Relaxed crystal structures

Ag2HgSiTeS3 (Cm), relaxed in r2SCAN+rVV10:
{"group": "Cm", "cell": {"a": 8.229, "b": 7.89, "c": 7.066, "beta": 124.12}, "sites": [["Ag", "4b", 0, 0.2002, 0], ["Hg", "2a", 0.4472, 0, 0.4878], ["Si", "2a", 0.9356, 0, 0.4559], ["Te", "2a", 0.3027, 0, 0.7522], ["S", "2a", 0.8252, 0, 0.6645], ["S", "4b", 0.3563, 0.2822, 0.2413]]}

Ag2HgSiS4 (I-42m), relaxed in r2SCAN+rVV10:
{"group": "I-42m", "cell": {"a": 5.535, "c": 11.515}, "sites": [["Ag", "4d", 0, 0.5, 0.25], ["Hg", "2a", 0, 0, 0], ["Si", "2b", 0, 0, 0.5], ["S", "8i", 0.284, 0.284, 0.1132]]}

HgAu2SiTeSe3 (Cm), relaxed in r2SCAN+rVV10:
{"group": "Cm", "cell": {"a": 9.023, "b": 8.358, "c": 7.096, "beta": 129.72}, "sites": [["Au", "4b", 0, 0.2071, 0], ["Hg", "2a", 0.2764, 0, 0.4313], ["Si", "2a", 0.9102, 0, 0.5231], ["Te", "2a", 0.2792, 0, 0.8192], ["Se", "2a", 0.7648, 0, 0.6925], ["Se", "4b", 0.3466, 0.2788, 0.2869]]}

Ag2HgSiS4 (Pmn21), relaxed in r2SCAN+rVV10:
{"group": "Pmn2_1", "cell": {"a": 7.597, "b": 7.003, "c": 6.615}, "sites": [["Ag", "4b", 0.2396, 0.1723, 0], ["Hg", "2a", 0, 0.3681, 0.4828], ["Si", "2a", 0, 0.677, 0.9805], ["S", "2a", 0, 0.3923, 0.8691], ["S", "2a", 0, 0.6867, 0.3021], ["S", "4b", 0.2265, 0.8295, 0.8759]]}
